Relaxed structures from a DFT study of the intrinsic stacking fault on (111) in a random diamond-cubic Ge0.917Sn0.083 alloy

They can include metastable forms and reference structures, such as a clean host or a free molecule. Learned potentials proposed many of the starting structures, and made any amorphous part.

The alloy (Ge132Sn12), relaxed in r2SCAN:
144
Lattice="12.2058 -7.047 0 0 14.094 0 -2.0343 1.1745 19.9666" pbc="T T T"
Ge 6.108 5.863 0.289
Ge 10.158 -1.246 0.432
Ge 2.024 -1.028 0.441
Sn 8.121 2.346 0.447
Ge 0.003 2.368 0.434
Ge 4.044 2.387 0.399
Ge 2.043 5.871 0.403
Ge 10.209 5.896 0.423
Ge 8.172 9.374 0.404
Ge 6.072 -1.218 0.452
Ge 12.123 2.315 0.459
Ge 4.162 9.33 0.466
Ge 8.155 -4.696 2.922
Ge 10.059 -1.257 2.896
Ge 6.081 -1.195 2.933
Ge 2.025 -1.114 2.909
Ge 4.078 2.324 2.9
Ge -0.001 2.352 2.929
Ge 2.103 5.816 2.891
Sn 6.147 5.844 2.909
Ge 10.214 5.891 2.928
Ge 4.057 9.419 2.945
Ge -0.03 9.515 2.931
Ge 8.165 2.309 3.071
Ge 4.062 -0.003 3.658
Ge 2.049 3.492 3.739
Ge 2.029 10.649 3.716
Ge 10.164 -3.547 3.773
Ge 8.109 -0.052 3.786
Ge 0.011 0.017 3.768
Ge 6.108 3.393 3.831
Ge 10.161 3.571 3.818
Sn -0.04 7.034 3.758
Ge 4.022 7.097 3.752
Ge 8.259 7.098 3.786
Ge 6.108 10.558 3.768
Ge 1.998 3.556 6.215
Ge 4.156 7.01 6.187
Ge 8.198 7.041 6.25
Ge 6.124 10.531 6.249
Ge 2.014 10.661 6.198
Ge -0.048 14.116 6.243
Ge 10.153 -3.547 6.262
Sn 4.074 0.037 6.262
Ge 8.155 -0.034 6.256
Ge 6.146 3.512 6.281
Ge 10.19 3.531 6.286
Ge -0.127 6.974 6.348
Ge 4.082 4.683 6.947
Ge 6.17 8.18 7.03
Ge 10.166 -5.869 7.1
Ge 8.135 -2.368 7.097
Ge 1.908 1.245 7.084
Ge 6.231 1.211 7.126
Ge 10.127 1.177 7.107
Ge -0.038 4.662 7.111
Ge 8.161 4.713 7.087
Sn 2.017 8.204 7.105
Ge 4.084 11.662 7.088
Ge -0.003 11.783 7.091
Ge 1.891 1.122 9.53
Sn 4.063 4.827 9.547
Ge 6.162 8.247 9.503
Ge 8.157 -2.371 9.575
Ge 6.243 1.099 9.566
Ge 10.163 1.171 9.577
Ge -0.033 4.688 9.589
Ge 8.171 4.703 9.577
Ge 10.167 8.218 9.573
Ge -0.019 11.732 9.573
Ge 4.068 11.737 9.552
Ge 1.989 8.265 9.701
Ge 4.104 9.378 10.276
Ge 1.999 12.9 10.344
Ge 8.164 -4.692 10.378
Ge 6.132 -1.214 10.379
Ge 10.158 -1.175 10.389
Ge -0.046 2.354 10.427
Ge 8.17 2.357 10.434
Ge 10.185 5.879 10.399
Ge 6.226 5.968 10.433
Ge -0.058 9.413 10.414
Sn 4.065 2.231 10.45
Ge 1.906 5.944 10.488
Ge 1.999 -1.019 12.805
Sn 4.197 9.332 12.846
Ge 8.218 -4.7 12.856
Ge 10.176 -1.189 12.865
Ge 6.126 -1.125 12.861
Ge 8.118 2.347 12.906
Ge -0.015 2.374 12.894
Ge 1.998 5.847 12.949
Ge 6.15 5.854 12.901
Ge 10.168 5.878 12.883
Ge -0.154 9.348 12.872
Ge 4.072 2.349 13.058
Ge 6.272 -3.445 13.64
Ge 10.196 -3.508 13.715
Ge 4.051 -0.017 13.735
Ge 8.178 0.001 13.691
Ge -0.033 0.057 13.697
Ge 6.126 3.535 13.733
Ge 10.105 3.531 13.716
Ge -0.036 7.032 13.747
Ge 8.153 7.062 13.723
Sn 1.947 10.636 13.717
Ge 2.002 3.506 13.752
Ge 4.089 6.902 13.763
Sn 6.123 -3.501 16.233
Ge 10.224 -3.526 16.2
Ge 3.922 -0.067 16.191
Ge -0.025 0.017 16.177
Ge 8.274 -0.037 16.164
Ge 2.01 3.517 16.213
Ge 10.152 3.517 16.182
Ge 6.119 3.648 16.193
Ge 4.052 7.019 16.227
Ge 0.001 7.052 16.229
Ge 8.179 7.052 16.196
Ge 1.973 10.566 16.311
Ge 10.177 -5.854 17.035
Sn 6.095 1.147 17.004
Ge 1.979 1.182 17.043
Ge 0.013 4.705 17.048
Ge 4.029 4.692 17.006
Ge 8.177 4.735 17.022
Ge 2.024 8.217 17.044
Ge -0.056 11.768 16.951
Ge 8.283 -2.314 17.093
Ge 10.205 1.197 17.064
Ge 6.122 8.105 17.05
Ge 3.946 11.762 17.128
Ge 10.166 -5.812 19.539
Ge -0.026 4.705 19.544
Ge 3.971 4.726 19.471
Ge 8.203 4.761 19.507
Ge 2.039 8.206 19.531
Ge 6.128 8.195 19.53
Ge 8.172 -2.37 19.568
Ge 6.089 1.035 19.616
Ge 2.046 1.211 19.552
Ge 10.135 1.152 19.583
Ge 4.088 11.72 19.602
Sn 0.008 11.768 19.563

The alloy (Ge132Sn12), relaxed in r2SCAN:
144
Lattice="12.2058 -7.047 0 0 14.094 0 0 -2.349 19.9661" pbc="T T T"
Ge 8.103 2.384 0.311
Ge 8.165 -4.747 0.38
Ge 12.195 -4.733 0.398
Ge 4.087 2.364 0.397
Ge 2.064 5.911 0.409
Ge 6.113 5.851 0.429
Ge 10.183 5.852 0.434
Ge 4.157 9.337 0.434
Ge 6.047 -1.154 0.453
Sn 10.173 -1.188 0.463
Ge 2.024 -1.032 0.474
Ge 12.109 2.314 0.47
Ge 12.089 -4.776 2.871
Ge 8.14 -4.719 2.884
Ge 6.094 -1.204 2.936
Ge 4.141 2.294 2.887
Sn 8.178 2.34 2.927
Ge 6.078 5.908 2.924
Ge 10.187 5.876 2.942
Ge 2.03 6.006 2.902
Ge 4.074 9.411 2.902
Ge 2.023 -1.143 2.952
Ge 0.009 9.399 2.955
Ge 10.21 -1.226 3.082
Ge 6.107 -3.548 3.638
Sn 1.991 3.519 3.729
Ge 2.046 10.58 3.727
Ge 12.188 -7.055 3.785
Ge 10.147 -3.583 3.786
Ge 8.145 -0.129 3.823
Ge 4.077 -0.021 3.765
Ge 6.049 3.587 3.751
Ge 10.285 3.581 3.819
Ge 8.136 7.041 3.752
Ge 0.001 7.08 3.822
Ge 4.069 7.113 3.752
Sn 6.112 -3.495 6.247
Ge 4.03 0.042 6.232
Ge 6.186 3.497 6.187
Ge 8.151 7.014 6.24
Ge 4.048 7.131 6.223
Ge 1.988 10.593 6.216
Ge 12.181 -7.06 6.27
Ge 10.186 -3.56 6.259
Ge 8.183 -0.009 6.274
Ge 1.902 3.456 6.327
Ge 10.228 3.524 6.272
Ge 0.024 7.049 6.289
Ge 6.12 1.168 6.943
Ge 8.197 4.668 7.033
Ge 10.161 -5.889 7.104
Ge 3.944 -2.28 7.07
Ge 8.26 -2.311 7.121
Ge 12.16 -2.348 7.11
Ge 1.991 1.15 7.112
Ge 10.198 1.189 7.086
Sn 4.042 4.675 7.113
Ge 6.117 8.139 7.097
Ge 2.029 8.265 7.091
Ge 0.001 11.755 7.095
Ge 3.926 -2.405 9.519
Sn 6.102 1.306 9.541
Ge 8.193 4.73 9.506
Ge 10.188 -5.895 9.582
Ge 8.274 -2.425 9.563
Ge 12.197 -2.355 9.581
Ge 1.999 1.17 9.59
Ge 10.207 1.179 9.574
Ge 2.013 8.212 9.573
Ge 6.103 8.213 9.559
Ge 0.001 11.746 9.57
Ge 4.019 4.737 9.705
Ge 6.133 5.851 10.278
Ge 4.034 9.374 10.343
Ge 8.166 -4.739 10.387
Ge 12.191 -4.701 10.397
Sn 6.097 -1.292 10.444
Ge 1.997 -1.17 10.424
Ge 10.203 -1.169 10.431
Ge 8.264 2.447 10.427
Ge 1.976 5.889 10.416
Ge 10.201 5.876 10.382
Ge 0.013 9.406 10.395
Ge 3.944 2.415 10.488
Sn 6.227 5.802 12.847
Ge 4.035 9.543 12.804
Ge 8.162 -4.655 12.869
Ge 2.031 -1.152 12.893
Ge 10.151 -1.181 12.904
Ge 0.006 2.329 12.875
Ge 4.04 2.315 12.946
Ge 8.188 2.33 12.893
Ge 12.201 2.357 12.877
Ge 1.883 5.822 12.873
Ge 10.257 5.865 12.862
Ge 6.105 -1.177 13.053
Ge 8.303 7.114 13.64
Ge 6.084 -3.542 13.729
Ge 10.212 -3.524 13.699
Ge 0.034 0.007 13.719
Ge 8.157 0.014 13.723
Ge 12.138 0.013 13.701
Ge 2.01 3.502 13.742
Ge 10.184 3.535 13.732
Sn 3.981 7.108 13.731
Ge 2.003 10.624 13.688
Ge 4.043 -0.018 13.768
Ge 6.128 3.372 13.761
Ge 5.953 -3.59 16.182
Ge 10.31 -3.557 16.173
Ge 0.065 -0.015 16.205
Ge 4.052 -0.001 16.236
Ge 12.188 0.006 16.161
Ge 8.149 0.132 16.179
Ge 2.055 3.522 16.22
Ge 6.091 3.49 16.225
Ge 10.205 3.519 16.21
Sn 8.148 7.053 16.233
Ge 2.01 10.583 16.165
Ge 4.009 7.038 16.329
Sn 8.12 -2.364 16.988
Ge 4.006 -2.345 17.037
Ge 6.075 1.179 17.04
Ge 10.207 1.197 17.029
Ge 0.06 4.735 17.012
Ge 1.975 8.246 16.953
Ge 0.007 11.744 17.034
Ge 10.316 -5.853 17.06
Ge 2.05 1.184 17.072
Ge 8.145 4.567 17.078
Ge 4.076 4.682 17.056
Ge 5.983 8.246 17.129
Ge 10.195 -5.974 19.516
Ge 4.048 -2.316 19.542
Ge 6.081 1.194 19.524
Ge 10.151 1.17 19.522
Ge 0.078 4.744 19.5
Ge 4.118 4.668 19.548
Ge 12.193 4.699 19.535
Ge 8.024 -2.308 19.596
Ge 2.026 1.186 19.583
Ge 8.138 4.641 19.567
Ge 6.132 8.234 19.603
Sn 2.019 8.26 19.568

The alloy (Ge132Sn12), relaxed in r2SCAN:
144
Lattice="12.2058 -7.047 0 0 14.094 0 2.0343 1.1745 19.9675" pbc="T T T"
Ge 10.176 5.893 0.287
Ge 12.212 -4.69 0.441
Ge 6.078 -1.161 0.438
Ge 10.17 -1.224 0.446
Ge 4.07 2.369 0.415
Ge 8.093 2.375 0.43
Ge 2.015 5.82 0.386
Ge 6.134 5.836 0.409
Ge 8.169 9.397 0.394
Ge 2.049 -1.003 0.472
Sn 12.092 2.277 0.472
Ge 4.199 9.356 0.456
Ge 12.22 -4.693 2.946
Ge 10.175 -1.194 2.929
Ge 6.082 -1.142 2.911
Ge 8.144 2.333 2.922
Ge 4.063 2.356 2.916
Ge 1.91 5.795 2.864
Ge 6.177 5.812 2.893
Sn 10.224 5.848 2.909
Ge 8.123 9.437 2.902
Ge 4.082 9.512 2.927
Ge 2.069 12.971 2.955
Ge 12.217 2.288 3.085
Ge 8.131 -0.013 3.633
Ge 6.111 3.492 3.748
Sn 4.023 7.027 3.741
Ge 8.095 7.111 3.73
Ge 6.113 10.643 3.748
Ge 10.172 -3.533 3.764
Ge 12.185 -0.06 3.808
Ge 4.085 0.024 3.774
Ge 10.177 3.398 3.844
Ge 2.027 3.51 3.766
Ge 12.318 7.107 3.817
Ge 2.031 10.616 3.775
Ge 10.184 -3.563 6.248
Ge 4.022 0.026 6.246
Sn 8.139 0.03 6.245
Ge 6.06 3.556 6.221
Ge 8.223 7.02 6.171
Ge 6.088 10.658 6.219
Ge 12.225 -0.038 6.271
Ge 2.015 3.505 6.259
Ge 10.213 3.517 6.288
Ge 3.935 6.971 6.335
Ge 12.259 7.046 6.271
Ge 2.053 10.577 6.259
Ge 8.145 4.692 6.937
Ge 10.228 8.184 7.037
Ge 8.151 -2.431 7.098
Ge 12.199 -2.373 7.1
Ge 2.028 1.182 7.101
Ge 5.978 1.243 7.085
Ge 10.291 1.209 7.119
Ge 4.025 4.665 7.113
Ge 12.232 4.711 7.086
Ge 1.99 8.228 7.104
Sn 6.079 8.197 7.104
Ge 4.06 11.782 7.087
Ge 5.958 1.118 9.53
Sn 8.132 4.831 9.537
Ge 10.225 8.249 9.508
Ge 8.136 -2.358 9.558
Ge 12.224 -2.374 9.578
Ge 10.309 1.098 9.56
Ge 2.031 1.175 9.576
Ge 4.033 4.691 9.589
Ge 12.242 4.702 9.576
Ge 2.026 8.221 9.575
Ge 4.047 11.733 9.574
Ge 6.054 8.262 9.702
Ge 6.07 -1.197 10.35
Ge 8.17 9.376 10.283
Ge 12.232 -4.694 10.381
Ge 10.2 -1.215 10.377
Sn 8.132 2.232 10.436
Ge 4.028 2.357 10.428
Ge 12.238 2.356 10.431
Ge 2.02 5.875 10.39
Ge 10.296 5.969 10.431
Ge 4.011 9.414 10.417
Ge 2.048 12.928 10.401
Ge 5.978 5.941 10.485
Ge 6.077 -1.026 12.814
Ge 12.29 -4.702 12.858
Ge 10.193 -1.128 12.855
Ge 12.187 2.346 12.904
Ge 4.063 2.38 12.896
Ge 6.074 5.843 12.943
Ge 2.04 5.861 12.868
Ge 10.22 5.853 12.902
Ge 3.918 9.348 12.876
Sn 8.27 9.324 12.855
Ge 2.031 12.927 12.885
Ge 8.137 2.346 13.04
Ge 10.344 -3.446 13.641
Ge 8.127 -0.012 13.741
Ge 12.236 -0.002 13.684
Ge 4.04 0.058 13.682
Ge 2.06 3.54 13.712
Ge 10.183 3.529 13.712
Ge 4.045 7.028 13.743
Ge 12.219 7.063 13.735
Ge 1.968 10.579 13.721
Sn 6.02 10.626 13.728
Ge 6.081 3.509 13.76
Ge 8.156 6.893 13.773
Sn 10.191 -3.499 16.233
Ge 8.003 -0.054 16.203
Ge 4.05 0.019 16.153
Ge 12.324 -0.045 16.152
Ge 2.086 3.521 16.195
Ge 6.092 3.52 16.226
Ge 10.167 3.639 16.164
Ge 4.087 7.04 16.222
Ge 8.113 7.007 16.242
Ge 12.236 7.05 16.212
Ge 2.009 10.563 16.191
Ge 6.044 10.553 16.325
Ge 4.019 11.776 16.934
Ge 2.053 1.191 17.017
Ge 6.045 1.184 17.038
Sn 10.173 1.165 17.043
Ge 4.086 4.694 17.045
Ge 12.206 4.714 17
Ge 2.068 8.216 17.004
Ge 8.015 -2.323 17.121
Ge 12.351 -2.315 17.101
Ge 8.112 4.688 17.056
Ge 10.166 8.11 17.056
Ge 6.098 8.203 17.086
Ge 2.041 1.22 19.513
Ge 6.117 1.226 19.543
Ge 4.07 4.666 19.54
Ge 8.115 4.684 19.548
Ge 12.073 4.742 19.47
Ge 2.007 8.074 19.483
Ge 10.159 8.224 19.534
Sn 4.148 11.828 19.536
Ge 12.236 -2.357 19.581
Ge 8.185 -2.33 19.588
Ge 6.121 8.18 19.594
Ge 10.175 1.175 19.677

The alloy (Ge132Sn12), relaxed in r2SCAN:
144
Lattice="12.2058 -7.047 0 0 14.094 0 0 -2.349 19.9662" pbc="T T T"
Ge 8.11 4.728 0.268
Ge 10.159 -5.844 0.387
Ge 8.153 -2.379 0.412
Ge 4.14 -2.286 0.44
Ge 2.027 1.142 0.367
Ge 6.058 1.176 0.428
Sn 10.194 1.195 0.424
Ge 0.014 4.678 0.395
Ge 4.101 4.671 0.399
Ge 2.067 8.088 0.433
Ge 6.105 8.211 0.375
Ge 12.085 4.803 0.46
Ge 2.016 1.033 2.848
Ge 10.188 -5.836 2.902
Ge 4.07 -2.35 2.907
Ge 8.139 -2.344 2.893
Ge 12.099 -2.274 2.868
Ge 6.067 1.142 2.925
Sn 8.186 4.706 2.889
Ge 12.202 4.688 2.942
Ge 4.134 4.755 2.889
Ge 2.033 8.189 2.922
Ge 6.114 8.262 2.869
Ge 10.202 1.168 3.048
Ge 6.103 -3.498 3.63
Ge 10.155 -3.5 3.735
Ge 4.045 -0.044 3.745
Sn 1.991 3.497 3.725
Ge 6.055 3.475 3.732
Ge 4.108 7.092 3.732
Ge 2.044 10.559 3.708
Ge 12.183 -7.074 3.762
Ge 8.14 -0.007 3.754
Ge 10.281 3.471 3.845
Ge 0.011 7.041 3.802
Ge 8.144 7.177 3.775
Ge 10.193 -3.527 6.235
Ge 4.017 0.03 6.233
Ge 8.183 0.001 6.245
Ge 6.195 3.471 6.187
Ge 4.061 7.124 6.223
Ge 1.982 10.582 6.217
Ge 12.185 -7.062 6.268
Sn 6.105 -3.495 6.252
Ge 1.902 3.447 6.337
Ge 10.225 3.51 6.305
Ge 0.017 7.028 6.292
Ge 8.153 7.037 6.267
Ge 6.117 1.148 6.953
Ge 8.193 4.669 7.04
Ge 10.17 -5.866 7.093
Ge 12.165 -2.355 7.128
Ge 3.934 -2.289 7.082
Ge 8.259 -2.299 7.102
Ge 1.989 1.144 7.127
Ge 10.195 1.175 7.106
Sn 4.052 4.663 7.108
Ge 6.113 8.142 7.119
Ge 2.028 8.251 7.085
Ge -0.001 11.751 7.101
Ge 3.92 -2.407 9.532
Ge 8.275 -2.414 9.549
Sn 6.103 1.298 9.548
Ge 8.189 4.736 9.513
Ge 10.194 -5.88 9.573
Ge 12.199 -2.358 9.595
Ge 1.999 1.168 9.603
Ge 10.206 1.172 9.589
Ge 2.013 8.208 9.571
Ge 6.099 8.218 9.577
Ge 0 11.746 9.576
Ge 4.025 4.736 9.705
Ge 6.133 5.856 10.295
Ge 8.169 -4.726 10.375
Ge 12.192 -4.698 10.41
Sn 6.097 -1.296 10.45
Ge 1.992 -1.169 10.438
Ge 10.202 -1.171 10.44
Ge 8.262 2.449 10.432
Ge 1.981 5.889 10.418
Ge 10.201 5.889 10.373
Ge 0.014 9.405 10.399
Ge 4.027 9.375 10.356
Ge 3.949 2.416 10.488
Ge 4.031 9.545 12.817
Ge 8.163 -4.643 12.855
Ge 10.151 -1.18 12.912
Ge 2.025 -1.15 12.908
Ge 0.005 2.332 12.886
Ge 4.044 2.315 12.945
Ge 8.185 2.332 12.9
Ge 12.203 2.357 12.883
Ge 1.888 5.822 12.876
Sn 6.228 5.803 12.867
Ge 10.257 5.879 12.853
Ge 6.106 -1.178 13.058
Ge 8.307 7.13 13.634
Ge 6.088 -3.544 13.731
Ge 10.208 -3.522 13.705
Ge 0.028 0.012 13.735
Ge 8.158 0.011 13.73
Ge 12.141 0.006 13.71
Ge 2.016 3.498 13.739
Ge 10.185 3.546 13.716
Sn 3.98 7.108 13.745
Ge 2 10.623 13.705
Ge 4.043 -0.019 13.768
Ge 6.126 3.368 13.78
Ge 5.962 -3.59 16.182
Ge 10.303 -3.558 16.178
Ge 0.054 -0.008 16.225
Ge 4.051 -0.008 16.234
Ge 12.191 -0.007 16.173
Ge 8.15 0.125 16.189
Ge 2.061 3.508 16.213
Ge 6.087 3.481 16.249
Ge 10.2 3.534 16.187
Sn 8.152 7.079 16.226
Ge 2.005 10.582 16.185
Ge 4.009 7.033 16.344
Sn 8.121 -2.364 17.014
Ge 4.017 -2.349 17.032
Ge 6.074 1.156 17.049
Ge 10.209 1.216 16.998
Ge 8.144 4.599 17.044
Ge 0.068 4.706 17.009
Ge 12.2 4.702 17.038
Ge 1.974 8.24 16.964
Ge 10.31 -5.836 17.094
Ge 2.054 1.176 17.076
Ge 4.067 4.676 17.065
Ge 5.982 8.249 17.131
Ge 10.201 -5.851 19.548
Ge 4.065 -2.337 19.515
Ge 6.102 1.146 19.515
Ge 10.152 1.299 19.455
Ge 0.09 4.616 19.476
Ge 4.103 4.645 19.539
Ge 8.135 4.72 19.503
Ge 12.18 4.742 19.521
Ge 8.034 -2.403 19.616
Ge 2.052 1.155 19.567
Sn 1.991 8.227 19.563
Ge 6.11 8.225 19.586

The alloy (Ge132Sn12), relaxed in r2SCAN:
144
Lattice="12.2058 -7.047 0 0 14.094 0 2.0343 1.1745 19.9643" pbc="T T T"
Ge 8.094 4.719 0.281
Ge 8.152 -2.392 0.418
Ge 12.247 -2.386 0.427
Ge 2.03 1.167 0.401
Ge 6.048 1.181 0.41
Sn 10.202 1.196 0.402
Ge 4.078 4.628 0.374
Ge 2.044 8.105 0.408
Ge 6.114 8.232 0.389
Ge 10.172 8.255 0.377
Ge 4.149 -2.285 0.462
Ge 12.087 4.809 0.458
Ge 8.169 -2.339 2.899
Ge 12.225 -2.346 2.925
Ge 2.019 1.146 2.904
Ge 6.056 1.127 2.897
Ge 4.023 4.547 2.854
Sn 8.134 4.683 2.91
Ge 12.201 4.727 2.939
Ge 1.924 8.259 2.878
Ge 6.193 8.326 2.882
Ge 10.229 8.276 2.88
Ge 4.073 11.759 2.936
Ge 10.205 1.16 3.017
Ge 8.128 0.01 3.646
Ge 10.196 -3.497 3.746
Sn 4.064 7.02 3.727
Ge 8.203 7.186 3.714
Ge 2.028 10.59 3.72
Ge 6.127 10.646 3.737
Ge 4.038 -0.014 3.758
Ge 12.207 -0.028 3.787
Ge 5.993 3.422 3.771
Ge 2.001 3.472 3.752
Ge 10.283 3.472 3.827
Ge 12.207 7.054 3.753
Ge 4.01 0.017 6.249
Ge 6.04 3.54 6.248
Ge 8.25 7.035 6.173
Ge 12.24 7.042 6.245
Ge 2.037 10.563 6.238
Ge 6.089 10.653 6.224
Ge 10.192 -3.557 6.251
Sn 8.128 0.027 6.267
Ge 12.237 -0.019 6.269
Ge 2.016 3.497 6.261
Ge 10.244 3.532 6.291
Ge 3.944 6.968 6.337
Ge 8.152 4.691 6.917
Ge 8.154 -2.437 7.11
Ge 12.205 -2.361 7.095
Ge 2.013 1.173 7.093
Ge 5.965 1.231 7.111
Ge 10.294 1.217 7.113
Ge 4.018 4.665 7.13
Ge 12.243 4.721 7.105
Ge 2.002 8.228 7.114
Sn 6.09 8.191 7.106
Ge 10.239 8.193 7.061
Ge 4.049 11.77 7.077
Sn 8.134 4.829 9.521
Ge 10.23 8.254 9.528
Ge 8.137 -2.36 9.57
Ge 12.225 -2.367 9.575
Ge 5.953 1.111 9.552
Ge 10.308 1.103 9.556
Ge 2.02 1.168 9.572
Ge 4.028 4.69 9.603
Ge 12.249 4.706 9.589
Ge 2.032 8.22 9.584
Ge 4.04 11.725 9.566
Ge 6.061 8.258 9.705
Ge 8.169 9.375 10.298
Ge 12.233 -4.686 10.387
Ge 6.06 -1.209 10.353
Ge 10.201 -1.21 10.379
Sn 8.132 2.235 10.443
Ge 4.015 2.35 10.432
Ge 12.238 2.355 10.431
Ge 2.016 5.874 10.402
Ge 10.293 5.965 10.433
Ge 4.016 9.41 10.42
Ge 2.051 12.927 10.41
Ge 5.981 5.935 10.484
Ge 6.064 -1.035 12.816
Ge 12.288 -4.694 12.861
Ge 10.195 -1.123 12.859
Ge 12.187 2.345 12.904
Ge 4.053 2.372 12.901
Ge 6.08 5.837 12.942
Ge 2.038 5.858 12.88
Ge 10.219 5.852 12.903
Ge 3.923 9.345 12.878
Sn 8.266 9.328 12.87
Ge 2.031 12.926 12.891
Ge 8.14 2.349 13.05
Ge 10.343 -3.439 13.649
Ge 8.119 -0.016 13.725
Ge 12.242 0.004 13.698
Ge 4.036 0.055 13.7
Ge 2.059 3.538 13.728
Ge 10.195 3.533 13.73
Ge 4.053 7.023 13.735
Ge 12.219 7.07 13.723
Ge 1.971 10.576 13.717
Ge 6.075 3.503 13.76
Ge 8.16 6.895 13.78
Sn 6.016 10.626 13.753
Sn 10.191 -3.488 16.243
Ge 7.994 -0.057 16.18
Ge 4.042 0.017 16.175
Ge 12.335 -0.031 16.169
Ge 2.085 3.517 16.214
Ge 6.085 3.513 16.226
Ge 10.189 3.648 16.188
Ge 4.101 7.036 16.209
Ge 12.239 7.064 16.195
Ge 2.021 10.563 16.184
Ge 8.123 7.009 16.251
Ge 6.045 10.553 16.352
Ge 2.038 1.184 17.041
Ge 6.044 1.175 17.039
Sn 10.155 1.158 17.019
Ge 4.084 4.697 17.047
Ge 8.109 4.68 17.032
Ge 12.243 4.745 17.001
Ge 2.102 8.22 17.005
Ge 4.012 11.771 16.958
Ge 8.014 -2.314 17.125
Ge 12.352 -2.303 17.1
Ge 10.179 8.122 17.057
Ge 6.104 8.195 17.091
Ge 2.024 1.227 19.527
Ge 6.088 1.186 19.527
Ge 4.077 4.667 19.524
Ge 8.132 4.665 19.492
Ge 12.181 4.83 19.457
Ge 2.122 8.119 19.471
Ge 10.17 8.242 19.519
Ge 8.143 -2.339 19.576
Ge 12.248 -2.319 19.557
Ge 10.066 1.115 19.624
Ge 6.136 8.163 19.578
Sn 4.031 11.767 19.555

The alloy (Ge132Sn12), relaxed in r2SCAN:
144
Lattice="12.2058 -7.047 0 0 14.094 0 -2.0343 1.1745 19.9664" pbc="T T T"
Ge 8.099 4.727 0.274
Ge 10.156 -5.847 0.383
Ge 8.148 -2.387 0.44
Ge 4.16 -2.295 0.441
Ge 2.023 1.168 0.378
Ge 6.07 1.186 0.406
Sn 10.171 1.206 0.399
Ge 0.034 4.631 0.39
Ge 4.085 4.65 0.405
Ge 2.091 8.101 0.427
Ge 6.115 8.221 0.386
Ge 12.085 4.805 0.456
Ge 10.173 -5.857 2.893
Ge 8.152 -2.354 2.936
Ge 4.105 -2.321 2.907
Ge 2.012 1.153 2.872
Ge 6.061 1.156 2.891
Ge 0.001 4.569 2.86
Ge 4.036 4.676 2.908
Sn 8.126 4.706 2.899
Ge 2.144 8.262 2.904
Ge 6.134 8.268 2.885
Ge -0.004 11.756 2.938
Ge 10.083 1.226 3.008
Ge 4.043 0.004 3.644
Ge 2.015 3.478 3.724
Ge 4.143 7.049 3.691
Ge 2.077 10.62 3.698
Ge -0.018 14.101 3.745
Ge 6.107 -3.502 3.754
Ge 10.176 -3.544 3.752
Ge 8.087 0.001 3.762
Ge 6.006 3.453 3.776
Sn 0.009 7.005 3.775
Ge 8.148 7.165 3.771
Ge 10.247 3.511 3.851
Ge 1.989 3.55 6.221
Ge 4.187 7.003 6.16
Ge 2.018 10.651 6.199
Ge -0.055 14.117 6.242
Ge 10.159 -3.543 6.261
Sn 4.063 0.034 6.263
Ge 8.139 -0.012 6.254
Ge 6.139 3.519 6.255
Ge 10.19 3.52 6.321
Ge 8.177 7.058 6.253
Ge 6.117 10.532 6.255
Ge -0.121 6.964 6.374
Ge 4.08 4.683 6.944
Ge 10.158 -5.866 7.097
Ge 8.132 -2.357 7.086
Ge 1.899 1.242 7.096
Ge 6.216 1.224 7.122
Ge 10.126 1.167 7.128
Ge -0.039 4.656 7.133
Ge 8.152 4.719 7.081
Sn 2.036 8.191 7.096
Ge 6.163 8.187 7.059
Ge 4.078 11.66 7.101
Ge -0.001 11.782 7.097
Ge 1.887 1.117 9.543
Sn 4.066 4.827 9.541
Ge 6.157 8.254 9.526
Ge 8.159 -2.365 9.568
Ge 6.239 1.108 9.563
Ge 10.164 1.164 9.594
Ge -0.033 4.682 9.607
Ge 8.168 4.705 9.574
Ge 10.164 8.217 9.574
Ge -0.016 11.731 9.578
Ge 4.068 11.737 9.564
Ge 2 8.26 9.697
Ge 4.102 9.379 10.297
Ge 8.167 -4.686 10.377
Ge 6.136 -1.208 10.375
Ge 10.159 -1.18 10.406
Ge -0.047 2.348 10.44
Ge 8.17 2.358 10.435
Ge 10.186 5.876 10.399
Ge 6.227 5.968 10.437
Ge -0.048 9.408 10.412
Ge 2 12.894 10.358
Sn 4.064 2.233 10.451
Ge 1.914 5.939 10.488
Ge 1.999 -1.029 12.819
Ge 8.222 -4.693 12.854
Ge 10.178 -1.193 12.883
Ge 6.13 -1.121 12.858
Ge 8.119 2.347 12.909
Ge -0.013 2.371 12.908
Ge 2.009 5.839 12.945
Ge 6.152 5.851 12.904
Ge 10.168 5.876 12.885
Ge -0.144 9.345 12.873
Sn 4.195 9.329 12.868
Ge 4.074 2.347 13.055
Ge 6.273 -3.44 13.636
Ge 10.196 -3.511 13.735
Ge 4.051 -0.017 13.73
Ge 8.177 0.004 13.702
Ge -0.035 0.053 13.703
Ge 6.124 3.534 13.736
Ge 10.108 3.527 13.717
Ge -0.02 7.026 13.74
Ge 8.15 7.071 13.717
Ge 2.008 3.503 13.76
Ge 4.091 6.894 13.775
Sn 1.945 10.63 13.751
Sn 6.118 -3.492 16.225
Ge 10.22 -3.528 16.224
Ge 3.919 -0.063 16.181
Ge -0.031 0.017 16.182
Ge 8.272 -0.03 16.179
Ge 2.017 3.513 16.224
Ge 10.156 3.514 16.186
Ge 6.114 3.648 16.194
Ge 0.025 7.041 16.215
Ge 4.053 7.007 16.242
Ge 8.165 7.066 16.187
Ge 1.973 10.556 16.352
Ge 10.167 -5.864 17.041
Ge 1.976 1.177 17.044
Sn 6.084 1.152 17.007
Ge 10.239 1.179 17.04
Ge 0.023 4.7 17.046
Ge 4.035 4.685 17.04
Ge 8.172 4.747 16.994
Ge 6.107 8.122 17.047
Ge -0.059 11.77 16.963
Ge 8.271 -2.308 17.096
Ge 2.039 8.195 17.074
Ge 3.951 11.775 17.124
Ge 8.112 4.833 19.447
Ge 10.151 -5.823 19.526
Ge 2.028 1.189 19.533
Ge 0.025 4.672 19.52
Ge 4.062 4.675 19.504
Ge -1.939 8.128 19.522
Ge 6.1 8.241 19.506
Ge 4.086 -2.348 19.577
Ge 8.161 -2.33 19.552
Ge 5.996 1.103 19.606
Ge 2.082 8.16 19.552
Sn -0.036 11.76 19.56
